Relaxed point defects in Zn2LiAlO4 (Pmn21)

Each is one defect in a periodic cell, named by the atoms that it adds and removes. Nearby atoms may have rearranged, and its site needn't be the most stable one. Unless it was free, the lattice is the bulk crystal's, which may come from another functional.

Zn in place of one O atom (Al8Li8O31Zn17, charge -1, atomic moments summing to 0.6 μB), loosely relaxed in r2SCAN+rVV10:
64
Lattice="6.3413 5.4051 -5.0463 6.3413 -5.4051 -5.0463 -6.3413 5.4051 -5.0463" pbc="T T T"
O 6.332 4.447 -13.361
Zn 4.734 3.56 -12.645
Zn 7.911 3.624 -12.563
Al 3.171 6.369 -12.608
O 9.565 0.974 -10.884
O 1.431 3.683 -10.894
O 3.179 6.435 -10.864
O 3.211 0.873 -10.785
O 6.225 0.852 -10.667
O 4.847 3.659 -10.698
O 1.52 9.065 -10.664
O 7.769 3.617 -10.602
Zn 1.554 1.813 -10.287
Li 3.149 4.558 -10.336
Zn 7.897 1.696 -10.125
Al 6.29 4.435 -10.067
Zn 1.561 7.183 -10.08
Al 0.09 9.876 -10.071
Zn 4.684 1.85 -10.008
O 0.033 4.469 -8.488
O 3.284 4.796 -8.46
O 1.651 1.713 -8.31
O 6.283 4.394 -8.306
O 3.076 -0.745 -8.182
O 6.144 -0.735 -8.201
O 8.048 1.746 -8.154
O 9.569 -0.701 -8.124
O -1.696 1.749 -8.147
O 4.542 1.783 -8.065
O -1.745 7.095 -8.143
O 1.688 7.16 -8.108
Zn 7.867 -1.839 -7.966
Zn 1.709 3.681 -7.801
Zn 4.633 -1.74 -7.569
Li 0.012 0.891 -7.602
Al 3.062 0.926 -7.586
Zn -1.464 3.632 -7.583
Zn 7.931 3.634 -7.597
Li 0.002 6.24 -7.614
Al 3.17 6.326 -7.619
Li 6.286 1.03 -7.543
Zn 4.585 3.675 -7.521
Al -3.133 6.217 -7.489
O 3.132 0.738 -5.822
O 6.285 -4.693 -5.608
O 4.85 -1.711 -5.626
O -0.003 0.69 -5.605
O 6.314 0.826 -5.634
Zn 1.911 3.646 -5.553
O 4.978 3.641 -5.578
O -1.458 3.673 -5.602
Al 6.354 -0.88 -5.203
Zn 4.821 -3.539 -5.059
Zn 4.642 1.754 -5.089
Li -3.18 4.492 -5.051
Li 3.169 -0.988 -5.025
Zn -1.531 1.783 -5.035
Al -0.152 4.642 -4.911
Zn 1.6 1.51 -4.808
Li 3.807 4.902 -4.848
O 3.228 -0.831 -3.075
O -1.71 1.795 -3.073
O 1.642 1.492 -2.828
Li -0.095 0.805 -2.493

Zn in place of one O atom (Al8Li8O31Zn17, charge -3, atomic moments summing to 0.6 μB), loosely relaxed in r2SCAN+rVV10:
64
Lattice="6.3413 5.4051 -5.0463 6.3413 -5.4051 -5.0463 -6.3413 5.4051 -5.0463" pbc="T T T"
O 6.416 4.487 -13.292
Zn 4.8 3.545 -12.648
Al 3.187 6.41 -12.566
Zn 7.974 3.635 -12.476
O 9.632 1.058 -10.9
O 1.418 3.767 -10.927
O 3.188 0.89 -10.821
O 3.145 6.496 -10.827
O 6.245 0.774 -10.734
O 4.808 3.566 -10.681
O 1.614 9.115 -10.641
O 7.717 3.522 -10.535
Zn 1.606 1.928 -10.285
Li 3.141 4.577 -10.337
Zn 7.91 1.567 -10.107
Zn 1.473 7.222 -10.084
Zn 4.726 1.736 -10.011
Al 6.226 4.341 -10.008
Al 0.226 9.967 -10.003
O -0.011 4.511 -8.537
O 3.204 4.81 -8.458
O 6.23 -0.774 -8.333
O 1.649 1.718 -8.319
O 6.19 4.337 -8.254
O 3.092 -0.759 -8.227
Zn 7.975 -1.826 -8.064
O 4.536 1.731 -8.084
O 8.05 1.744 -8.131
O -1.691 1.792 -8.138
O -1.758 7.084 -8.148
O 1.685 7.186 -8.104
O 9.675 -0.652 -8.015
Zn 4.701 -1.706 -7.653
Zn 1.583 3.703 -7.704
Li -0.023 6.268 -7.658
Al 3.045 0.907 -7.577
Li 6.265 0.994 -7.571
Zn 7.867 3.634 -7.572
Zn -1.473 3.674 -7.575
Al 3.171 6.343 -7.628
Li 0.02 0.912 -7.548
Al -3.173 6.228 -7.525
Zn 4.379 3.608 -7.353
O 3.032 0.539 -5.856
O 4.864 -1.7 -5.691
O 6.367 -4.615 -5.566
O -0.106 0.568 -5.6
O 6.215 0.9 -5.647
O -1.473 3.685 -5.612
Zn 2.166 3.529 -5.542
O 5.18 3.738 -5.529
Al 6.321 -0.804 -5.246
Zn 4.869 -3.503 -5.054
Zn 4.315 1.967 -5.11
Li -3.11 4.519 -5.071
Al 0.041 4.495 -5.08
Li 3.144 -1.075 -5.003
Zn -1.516 1.803 -5.045
Zn 1.502 1.487 -4.888
Li 3.845 4.91 -4.83
O 3.188 -0.84 -3.071
O -1.702 1.797 -3.089
O 1.594 1.479 -2.854
Li -0.118 0.768 -2.471

Al in place of one O atom (Al9Li8O31Zn16, charge +1), loosely relaxed in r2SCAN+rVV10:
64
Lattice="6.3413 5.4051 -5.0463 6.3413 -5.4051 -5.0463 -6.3413 5.4051 -5.0463" pbc="T T T"
O 6.341 4.452 -13.471
Zn 4.778 3.538 -12.513
Zn 7.905 3.536 -12.513
Al 3.327 6.302 -12.471
O 3.288 0.8 -10.837
O 3.353 6.397 -10.702
O 1.468 9.094 -10.71
O 6.344 0.717 -10.621
Zn 1.692 1.776 -10.636
O 1.446 3.683 -10.62
O 4.835 3.536 -10.539
O 7.851 3.535 -10.54
Al 6.344 4.453 -10.202
Li 3.189 4.509 -10.079
Al 0.001 4.563 -10.084
Zn 1.649 7.219 -10.129
Zn 4.78 1.679 -9.96
Zn 7.909 1.678 -9.958
Li -0.009 2.358 -8.986
O 6.343 4.466 -8.394
O 0 4.277 -8.323
O 6.343 -0.857 -8.246
O 3.104 4.6 -8.155
O -1.639 7.119 -8.145
O 1.637 7.117 -8.146
O 3.073 -0.75 -8.047
O 9.61 -0.749 -8.046
O 4.472 1.72 -8.01
O 8.214 1.721 -8.01
O -1.405 1.592 -7.921
O 1.407 1.591 -7.93
Zn 4.714 -1.689 -7.608
Zn 7.971 -1.692 -7.605
Zn 4.735 3.64 -7.635
Zn 7.951 3.638 -7.635
Li -0.001 6.246 -7.552
Al -3.053 6.254 -7.57
Al 3.052 6.254 -7.574
Li 6.337 0.942 -7.51
Al 3.016 0.897 -7.429
Zn -1.623 3.612 -7.407
Zn 1.623 3.609 -7.409
Al 0 0.514 -7.341
O 3.056 6.205 -5.794
O 2.989 0.994 -5.659
O 4.877 3.69 -5.664
Zn 4.656 -3.632 -5.613
O 4.899 -1.725 -5.576
O 6.341 0.813 -5.574
O 6.344 -4.577 -5.539
O -1.493 3.677 -5.487
O 1.496 3.677 -5.489
Zn 4.692 1.815 -5.081
Al 6.344 4.498 -5.143
Li 3.156 -0.899 -5.032
Li -3.202 4.471 -4.978
Al 0.002 4.47 -4.97
Li 3.204 4.472 -4.977
Zn -1.234 1.739 -4.866
Zn 1.236 1.739 -4.867
O 3.238 -0.804 -3.109
O -1.791 1.75 -2.828
O 1.792 1.749 -2.826
Li 0.008 0.87 -2.661

Al in place of one O atom (Al9Li8O31Zn16, charge +3), loosely relaxed in r2SCAN+rVV10:
64
Lattice="6.3413 5.4051 -5.0463 6.3413 -5.4051 -5.0463 -6.3413 5.4051 -5.0463" pbc="T T T"
O 6.304 4.583 -13.368
Zn 7.834 3.608 -12.806
Zn 4.705 3.687 -12.684
O 9.512 0.981 -10.894
O 3.171 6.416 -10.887
O 1.312 3.779 -10.738
O 5.03 3.779 -10.737
O 8.072 3.866 -10.625
O 3.171 0.956 -10.506
O 1.404 9.057 -10.524
Zn 1.314 1.936 -10.263
Zn 5.028 1.936 -10.261
Zn 7.903 1.731 -10.183
Li 3.171 4.563 -10.158
Al 6.456 4.601 -10.101
Zn 1.511 7.124 -10.12
Al 3.171 0.994 -8.607
O 0.017 4.492 -8.355
O 6.326 4.492 -8.356
O 6.379 -0.823 -8.322
O 1.666 1.802 -8.301
O 4.675 1.803 -8.3
O 9.513 -0.659 -8.197
O -1.774 1.911 -8.237
O 8.116 1.912 -8.237
O 3.171 4.677 -8.203
O 1.707 7.172 -8.144
O -1.745 7.162 -7.997
Zn 4.85 -1.797 -7.76
O 3.171 -0.591 -7.757
Li -0.001 6.302 -7.667
Zn 7.979 -1.719 -7.638
Li 0.045 0.981 -7.595
Li 6.297 0.981 -7.595
Al 9.512 0.99 -7.602
Zn 1.633 3.639 -7.589
Zn 4.71 3.64 -7.589
Al 3.17 6.329 -7.613
Zn -1.411 3.672 -7.413
Zn 7.754 3.673 -7.414
Al -3.17 6.336 -7.359
Al 3.172 -0.446 -5.93
O 0.062 6.113 -5.725
O 4.613 -1.538 -5.578
O 0.164 0.856 -5.61
O 6.178 0.858 -5.61
O 1.523 3.61 -5.604
O 4.821 3.612 -5.604
O -1.403 3.652 -5.477
Li -3.17 4.328 -5.534
Zn 4.78 -3.676 -5.137
Al 6.23 -0.802 -5.053
Zn -1.51 1.72 -5.074
Li 3.171 4.539 -5.107
Zn 1.86 1.742 -5.029
Zn 4.482 1.743 -5.029
Al 0.092 4.48 -5.036
Al 6.252 4.481 -5.036
Li 3.173 -2.128 -4.003
O -1.706 1.767 -3.098
O 1.745 1.755 -2.951
O 3.172 -0.798 -2.661
Li 0.001 0.897 -2.621
O -0.062 0.708 -0.679

Al in place of one O atom (Al9Li8O31Zn16, charge +5), loosely relaxed in r2SCAN+rVV10:
64
Lattice="6.3413 5.4051 -5.0463 6.3413 -5.4051 -5.0463 -6.3413 5.4051 -5.0463" pbc="T T T"
O 6.361 4.55 -13.405
Zn 4.727 3.705 -12.671
Zn 7.819 3.634 -12.625
Al 3.171 6.287 -12.59
O 9.514 1.068 -10.856
O 3.171 6.324 -10.851
O 6.275 0.768 -10.766
O 1.409 3.704 -10.729
O 4.934 3.705 -10.726
O 1.476 9.061 -10.653
O 7.917 3.689 -10.569
Zn 1.595 1.845 -10.274
Zn 4.748 1.844 -10.275
Zn 7.816 1.641 -10.154
Li 3.173 4.526 -10.137
Al 6.346 4.536 -10.111
Zn 1.601 7.153 -10.111
O 6.321 -0.856 -8.36
O 0.019 4.573 -8.368
O 6.324 4.572 -8.366
O 9.512 -0.717 -8.225
O -1.777 1.838 -8.181
O 8.119 1.837 -8.182
O 1.676 1.852 -8.24
O 4.668 1.852 -8.24
O 3.171 4.757 -8.19
O -1.709 7.204 -8.189
O 1.714 7.246 -8.147
Al 3.172 1.116 -7.927
Zn 4.866 -1.774 -7.576
Zn 7.956 -1.701 -7.626
Li 6.338 0.948 -7.649
Li 0.002 0.951 -7.649
Zn 1.625 3.754 -7.633
Zn 4.716 3.754 -7.633
Li 0.004 6.348 -7.63
Al 3.172 6.405 -7.584
Zn -1.355 3.625 -7.516
Zn 7.693 3.619 -7.514
O 3.17 -0.412 -7.121
O -3.17 6.266 -5.918
O 6.41 -4.637 -5.719
O 0.048 0.772 -5.707
O 6.295 0.771 -5.707
O 1.444 3.741 -5.665
O 4.899 3.74 -5.664
O -1.476 3.658 -5.608
O 4.764 -1.716 -5.524
Al 3.17 -0.893 -5.387
Li -3.171 4.44 -5.421
Zn 4.869 -3.766 -5.105
Al 6.338 -0.872 -5.067
Zn -1.599 1.75 -5.067
Al -0.036 4.549 -5.076
Al 6.378 4.549 -5.075
Li 3.171 4.568 -5.116
Zn 1.262 2 -4.965
Zn 5.081 1.999 -4.964
Li 3.172 -2.579 -3.854
O 3.173 -0.648 -3.575
O -1.712 1.84 -3.103
O 1.712 1.798 -3.145
Al 3.172 0.939 -2.665
Li -0.003 0.943 -2.585

Al in place of one O atom (Al9Li8O31Zn16, charge -1), loosely relaxed in r2SCAN+rVV10:
64
Lattice="6.3413 5.4051 -5.0463 6.3413 -5.4051 -5.0463 -6.3413 5.4051 -5.0463" pbc="T T T"
O 6.32 3.884 -13.704
Zn 4.781 3.561 -12.539
Zn 7.862 3.636 -12.534
Al 3.375 6.41 -12.457
O 1.529 9.027 -10.855
O 3.139 0.902 -10.791
O 9.593 0.906 -10.795
O 1.452 3.76 -10.708
O 3.393 6.476 -10.7
O 6.408 0.73 -10.631
O 4.837 3.51 -10.56
O 7.863 3.522 -10.538
Zn 1.543 1.862 -10.224
Al 6.345 4.385 -10.223
Al 0.023 4.609 -10.094
Li 3.175 4.559 -10.108
Zn 1.669 7.217 -10.055
Zn 4.766 1.618 -10.04
Zn 7.988 1.657 -10.001
Li -0.12 0.272 -8.498
O 6.313 4.54 -8.444
O 0.008 4.652 -8.349
O 6.243 -0.705 -8.172
O 1.488 1.572 -8.227
O 3.088 4.712 -8.156
O 4.493 1.732 -8.089
O -1.764 7.117 -8.105
O 1.759 7.171 -8.083
O 3.074 -0.725 -8.022
O 9.702 -0.633 -8.039
O 8.234 1.744 -8.049
O -1.431 1.821 -8.011
Zn 4.658 3.648 -7.768
Zn 7.96 3.66 -7.761
Zn 7.957 -1.639 -7.698
Li 0.014 6.407 -7.583
Zn 4.707 -1.66 -7.51
Al 3.013 0.956 -7.5
Li 6.332 1.046 -7.498
Zn -1.537 3.885 -7.459
Al -3.211 6.325 -7.511
Al 3.196 6.351 -7.522
Zn 1.513 3.878 -7.251
Al 0.176 1.747 -6.905
O 0.034 0.034 -6.569
O 4.809 3.609 -5.819
O 2.934 1.117 -5.73
O 6.345 0.885 -5.585
O 6.295 -4.77 -5.477
O 4.875 -1.648 -5.53
O -1.558 3.915 -5.493
Al 6.337 4.266 -5.305
Zn 4.798 -3.528 -5.084
Li 3.115 -0.786 -5.057
Zn 4.664 1.794 -5.033
Li -3.266 4.547 -4.981
Li 3.335 4.57 -4.962
Zn 1.467 2.415 -4.877
Al 0.037 4.482 -4.897
Zn -1.245 1.967 -4.837
O 3.196 -0.71 -3.131
O -1.689 1.826 -2.917
O 1.663 1.763 -2.851
Li -0.007 0.912 -2.528

Al in place of one O atom (Al9Li8O31Zn16, charge -3), loosely relaxed in r2SCAN+rVV10:
64
Lattice="6.3413 5.4051 -5.0463 6.3413 -5.4051 -5.0463 -6.3413 5.4051 -5.0463" pbc="T T T"
O 6.41 4.452 -13.314
Zn 4.815 3.515 -12.609
Zn 7.952 3.595 -12.458
Al 3.2 6.412 -12.543
O 9.693 1.114 -10.921
O 1.417 3.757 -10.915
O 3.158 0.885 -10.849
O 3.17 6.509 -10.808
O 6.162 0.806 -10.725
O 1.617 9.102 -10.657
O 4.809 3.553 -10.65
O 7.728 3.466 -10.524
Zn 1.58 1.906 -10.316
Li 3.156 4.579 -10.345
Zn 7.926 1.429 -10.108
Zn 1.514 7.219 -10.07
Zn 4.661 1.74 -9.985
Al 6.252 4.31 -10.007
Al 0.223 9.927 -10.023
O -0.027 4.501 -8.536
O 3.19 4.78 -8.457
O 1.643 1.682 -8.351
O 6.18 -0.774 -8.299
O 3.065 -0.77 -8.194
O 6.212 4.34 -8.25
O -1.762 7.078 -8.162
O 8.055 1.719 -8.12
O -1.687 1.794 -8.144
O 1.684 7.158 -8.099
Zn 7.966 -1.774 -8.044
O 4.51 1.749 -8.049
O 9.717 -0.66 -7.93
Zn 1.529 3.626 -7.709
Zn 4.669 -1.743 -7.648
Li 0.01 0.882 -7.568
Al 3.03 0.898 -7.565
Li 6.264 0.996 -7.578
Zn 7.89 3.609 -7.592
Zn -1.496 3.686 -7.561
Li -0.028 6.251 -7.635
Al 3.185 6.324 -7.636
Zn 4.434 3.651 -7.392
O 3.061 0.619 -5.827
O 4.859 -1.662 -5.694
O 6.336 -4.652 -5.576
O -0.108 0.515 -5.637
O 6.256 0.896 -5.649
O -1.525 3.71 -5.601
Al 2.181 3.718 -5.528
O 5.176 3.671 -5.538
Al 6.331 -0.807 -5.243
Zn 4.895 -3.453 -5.053
Zn -1.463 1.812 -5.071
Zn 4.454 1.869 -5.122
Li -3.14 4.533 -5.057
Li 3.122 -1.047 -5.022
Zn 1.407 1.631 -5.004
Al -0.028 4.539 -5.049
Li 3.994 5.016 -4.733
O 3.176 -0.829 -3.09
O -1.694 1.779 -3.122
O 1.591 1.541 -2.895
Li -0.099 0.786 -2.5
Al 3.141 0.838 -2.514

Al in place of one O atom (Al9Li8O31Zn16, charge +2, atomic moments summing to 0.5 μB), relaxed in r2SCAN+rVV10:
64
Lattice="6.3413 5.4051 -5.0463 6.3413 -5.4051 -5.0463 -6.3413 5.4051 -5.0463" pbc="T T T"
O 6.342 4.497 -13.352
Zn 4.733 3.517 -12.548
Zn 7.951 3.516 -12.548
Al 3.298 6.304 -12.5
O 3.293 0.82 -10.855
O 3.322 6.378 -10.73
O 6.343 0.719 -10.624
Zn 1.698 1.765 -10.599
O 4.867 3.596 -10.588
O 7.818 3.596 -10.588
O 1.444 3.664 -10.624
O 1.459 9.104 -10.64
Li 3.179 4.499 -10.083
Al 6.343 4.452 -10.104
Zn 1.633 7.206 -10.132
Zn 4.788 1.721 -9.99
Zn 7.898 1.721 -9.989
Li -0.007 2.387 -9.001
O 6.343 -0.88 -8.25
O 0 4.282 -8.333
O 6.343 4.461 -8.33
O -1.648 7.105 -8.153
O 1.648 7.104 -8.154
O 3.09 -0.749 -8.066
O 9.593 -0.749 -8.065
O 3.123 4.588 -8.15
O 4.483 1.741 -8.042
O 8.202 1.742 -8.042
O -1.419 1.601 -7.924
O 1.421 1.601 -7.93
Zn 4.718 -1.707 -7.606
Zn 7.967 -1.709 -7.603
Zn 4.733 3.633 -7.563
Zn 7.952 3.633 -7.563
Li 0 6.241 -7.561
Al 3.074 6.25 -7.592
Al -3.075 6.252 -7.59
Al 3.045 0.899 -7.455
Li 6.341 0.937 -7.54
Zn -1.623 3.633 -7.411
Zn 1.623 3.632 -7.413
Al 0.001 0.615 -7.331
O 3.05 6.224 -5.81
O 3.02 0.973 -5.686
Zn 4.648 -3.642 -5.572
O 4.902 -1.742 -5.579
O 6.341 0.809 -5.6
O 4.885 3.699 -5.594
O 6.343 -4.574 -5.495
O -1.463 3.622 -5.485
O 1.466 3.621 -5.488
Al 6.343 -0.842 -5.054
Zn 4.709 1.802 -5.084
Al 6.343 4.511 -5.052
Li 3.165 -0.907 -5.036
Li -3.181 4.472 -4.985
Al 0.002 4.473 -4.969
Li 3.182 4.473 -4.984
Zn -1.303 1.697 -4.905
Zn 1.305 1.696 -4.905
O 3.219 -0.815 -3.102
O -1.759 1.729 -2.887
O 1.76 1.73 -2.889
Li 0.004 0.854 -2.583

Al in place of one O atom (Al9Li8O31Zn16, charge +4, atomic moments summing to 0.5 μB), loosely relaxed in r2SCAN+rVV10:
64
Lattice="6.3413 5.4051 -5.0463 6.3413 -5.4051 -5.0463 -6.3413 5.4051 -5.0463" pbc="T T T"
O 6.292 4.582 -13.38
Zn 7.81 3.591 -12.849
Zn 4.699 3.717 -12.655
O 9.513 0.996 -10.902
O 3.171 6.389 -10.9
O 1.327 3.775 -10.727
O 5.016 3.774 -10.727
O 8.057 3.852 -10.621
O 3.171 0.951 -10.505
O 1.404 9.051 -10.526
Zn 7.9 1.717 -10.18
Zn 1.322 1.944 -10.231
Zn 5.021 1.943 -10.23
Li 3.171 4.557 -10.153
Al 6.443 4.589 -10.096
Zn 1.541 7.118 -10.134
Al 3.171 0.98 -8.603
O 0.015 4.498 -8.354
O 6.328 4.498 -8.354
O 6.391 -0.823 -8.333
O 1.674 1.79 -8.275
O 4.668 1.79 -8.275
O 9.512 -0.665 -8.216
O -1.774 1.906 -8.238
O 8.116 1.907 -8.238
O 3.171 4.68 -8.209
O 1.702 7.162 -8.159
O -1.754 7.168 -8.005
Zn 4.873 -1.814 -7.803
O 3.171 -0.612 -7.758
Zn 7.985 -1.688 -7.608
Li 0.032 0.981 -7.611
Li 6.309 0.981 -7.611
Al 9.512 0.98 -7.612
Zn 1.638 3.643 -7.612
Zn 4.705 3.643 -7.612
Li 0.014 6.291 -7.648
Al 3.171 6.329 -7.62
Zn -1.408 3.666 -7.418
Zn 7.751 3.667 -7.418
Al -3.17 6.328 -7.348
Al 3.171 -0.59 -5.964
O 0.046 6.134 -5.729
O 4.626 -1.552 -5.574
O 0.145 0.837 -5.633
O 6.197 0.837 -5.633
O 1.52 3.65 -5.623
O 4.824 3.65 -5.623
O -1.402 3.646 -5.479
Li -3.17 4.319 -5.549
Zn 4.783 -3.688 -5.134
Al 6.24 -0.816 -5.05
Zn -1.54 1.713 -5.087
Li 3.171 4.562 -5.119
Al 0.077 4.508 -5.049
Al 6.266 4.508 -5.049
Zn 1.611 1.866 -4.915
Zn 4.731 1.866 -4.915
Li 3.172 -2.174 -3.967
O -1.702 1.757 -3.112
O 1.755 1.763 -2.959
O 3.171 -0.795 -2.685
Li -0.013 0.887 -2.602
O -0.044 0.729 -0.683

Al in place of one O atom (Al9Li8O31Zn16, charge -2, atomic moments summing to 0.5 μB), loosely relaxed in r2SCAN+rVV10:
64
Lattice="6.3413 5.4051 -5.0463 6.3413 -5.4051 -5.0463 -6.3413 5.4051 -5.0463" pbc="T T T"
O 6.361 4.446 -13.338
Zn 4.766 3.527 -12.625
Al 3.173 6.385 -12.572
Zn 7.931 3.614 -12.508
O 9.635 1.04 -10.894
O 1.416 3.721 -10.903
O 3.175 0.887 -10.818
O 3.174 6.469 -10.833
O 6.174 0.858 -10.704
O 4.821 3.628 -10.674
O 1.581 9.078 -10.665
O 7.744 3.538 -10.562
Zn 1.559 1.859 -10.294
Li 3.143 4.569 -10.327
Zn 7.9 1.569 -10.119
Zn 1.531 7.197 -10.072
Zn 4.66 1.813 -9.999
Al 6.272 4.38 -10.035
Al 0.175 9.894 -10.048
O -0.006 4.478 -8.515
O 3.223 4.79 -8.446
O 6.162 -0.757 -8.263
O 1.637 1.697 -8.326
O 6.239 4.362 -8.276
O 3.056 -0.761 -8.22
O -1.701 1.757 -8.155
O -1.76 7.08 -8.153
O 8.043 1.731 -8.136
O 4.517 1.768 -8.062
O 1.683 7.161 -8.1
Zn 7.895 -1.818 -7.981
O 9.633 -0.687 -8.027
Zn 1.607 3.655 -7.746
Zn 4.641 -1.726 -7.628
Li 0.01 0.883 -7.576
Al 3.042 0.902 -7.584
Li 6.262 1.01 -7.562
Zn -1.484 3.646 -7.57
Zn 7.903 3.618 -7.599
Li -0.026 6.249 -7.628
Al 3.175 6.332 -7.623
Zn 4.505 3.661 -7.457
Al -3.176 6.227 -7.524
O 3.129 0.601 -5.849
O 4.859 -1.689 -5.677
O 6.304 -4.679 -5.584
O -0.037 0.615 -5.606
O 6.273 0.869 -5.637
O -1.48 3.686 -5.605
O 5.091 3.662 -5.561
Al 2.118 3.716 -5.521
Al 6.333 -0.836 -5.225
Zn 4.864 -3.481 -5.066
Zn 4.514 1.815 -5.115
Li -3.145 4.509 -5.074
Li 3.148 -1.047 -5.016
Zn -1.495 1.796 -5.05
Al -0.069 4.61 -5.003
Zn 1.574 1.556 -4.916
Li 4.008 5.025 -4.737
O 3.199 -0.836 -3.077
O -1.704 1.79 -3.094
O 1.604 1.508 -2.861
Li -0.102 0.789 -2.496

Al in place of one Li atom (Al9Li7O32Zn16, charge +2), loosely relaxed in r2SCAN+rVV10:
64
Lattice="6.3413 5.4051 -5.0463 6.3413 -5.4051 -5.0463 -6.3413 5.4051 -5.0463" pbc="T T T"
O 6.307 4.468 -13.387
Zn 7.94 3.649 -12.659
Zn 4.785 3.592 -12.577
O 3.171 0.924 -10.86
O 3.171 6.299 -10.875
O 9.514 0.797 -10.809
O 6.36 0.746 -10.692
O 7.805 3.678 -10.681
O 1.39 9.029 -10.675
O 1.472 3.663 -10.642
O 4.87 3.663 -10.641
Zn 1.577 1.753 -10.114
Zn 4.765 1.753 -10.113
Zn 7.857 1.838 -10.103
Li 3.171 4.505 -10.088
Al 6.343 4.5 -10.104
Zn 1.586 7.163 -10.095
O 6.374 -0.938 -8.34
O 9.514 -0.729 -8.333
O -0.003 4.471 -8.336
O 6.344 4.471 -8.335
O 3.171 -0.749 -8.185
O -1.714 1.737 -8.158
O 8.054 1.738 -8.159
O 1.699 1.733 -8.135
O 4.642 1.733 -8.135
O 3.171 4.64 -8.1
O 1.715 7.149 -8.112
O -1.723 7.163 -8.149
Zn 1.578 3.602 -7.669
Zn 4.764 3.602 -7.667
Zn 4.743 -1.756 -7.612
Li -0.008 0.888 -7.598
Al 3.171 0.907 -7.593
Li 6.35 0.888 -7.599
Al 9.511 0.939 -7.583
Zn -1.604 3.629 -7.59
Zn 7.946 3.63 -7.59
Li -0.001 6.295 -7.607
Al 3.17 6.32 -7.591
Zn 7.899 -1.812 -7.533
O 3.171 0.966 -5.826
O 6.322 -4.659 -5.646
O 4.879 -1.726 -5.635
O -0.003 0.76 -5.634
O 6.344 0.761 -5.635
O -1.386 3.625 -5.628
O 1.636 3.758 -5.555
O 4.706 3.763 -5.551
Zn 4.827 -3.566 -5.056
Li 3.17 -0.88 -5.086
Al 6.342 -0.904 -5.058
Zn 1.567 1.716 -5.052
Zn 4.775 1.716 -5.052
Li -3.17 4.492 -5.101
Al 3.168 4.552 -5.077
Zn -1.585 1.759 -5.048
Al 0.018 4.504 -5.049
Al 6.329 4.503 -5.049
O 3.171 -0.754 -3.116
O -1.716 1.744 -3.065
O 1.724 1.758 -3.102
Li 0.001 0.89 -2.56
Al 3.171 0.905 -2.529

Al in place of one Zn atom (Al9Li8O32Zn15, charge +1), loosely relaxed in r2SCAN+rVV10:
64
Lattice="6.3413 5.4051 -5.0463 6.3413 -5.4051 -5.0463 -6.3413 5.4051 -5.0463" pbc="T T T"
O 6.345 4.485 -13.377
Zn 4.754 3.634 -12.632
Zn 7.936 3.616 -12.644
O 9.505 0.923 -10.853
O 3.156 0.981 -10.893
O 3.188 6.322 -10.858
O 6.356 0.718 -10.673
O 1.452 3.651 -10.672
O 4.911 3.692 -10.659
O 7.814 3.668 -10.664
O 1.466 9.062 -10.648
Zn 1.559 1.773 -10.096
Zn 4.78 1.783 -10.121
Zn 7.915 1.779 -10.103
Li 3.175 4.505 -10.116
Al 6.372 4.499 -10.083
Zn 1.576 7.169 -10.118
O 6.341 -0.967 -8.335
O -0.003 4.464 -8.333
O 6.356 4.473 -8.325
O 9.511 -0.762 -8.165
O 3.171 -0.735 -8.12
O -1.702 1.731 -8.129
O 1.691 1.743 -8.128
O 4.619 1.743 -8.134
O 8.054 1.736 -8.131
O 3.164 4.644 -8.136
O 1.714 7.142 -8.146
O -1.699 7.154 -8.148
Zn 4.735 -1.786 -7.574
Zn 7.946 -1.765 -7.577
Li -0.004 0.89 -7.614
Al 3.158 0.931 -7.575
Li 6.34 0.879 -7.612
Al 9.515 0.904 -7.58
Zn -1.612 3.623 -7.598
Zn 1.591 3.633 -7.615
Zn 4.757 3.633 -7.587
Zn 7.948 3.617 -7.569
Li 0.008 6.291 -7.6
Al 3.168 6.316 -7.573
O 3.041 1.056 -5.777
O 6.344 -4.654 -5.649
O 4.867 -1.742 -5.605
O 6.326 0.743 -5.642
O 1.412 3.484 -5.577
O -1.474 3.653 -5.622
O 4.883 3.664 -5.613
O 0.153 0.825 -5.534
Zn 4.765 -3.637 -5.061
Li 3.17 -0.913 -5.079
Al 6.335 -0.919 -5.055
Zn -1.592 1.782 -5.056
Al 1.582 1.784 -5.072
Zn 4.794 1.789 -5.061
Li -3.178 4.536 -5.072
Li 3.194 4.522 -5.075
Al 6.346 4.494 -5.054
Al -0.017 4.464 -5.048
O 1.757 1.751 -3.293
O 3.164 -0.744 -3.125
O -1.706 1.732 -3.092
Li -0.014 0.879 -2.555
Al 3.185 0.917 -2.56
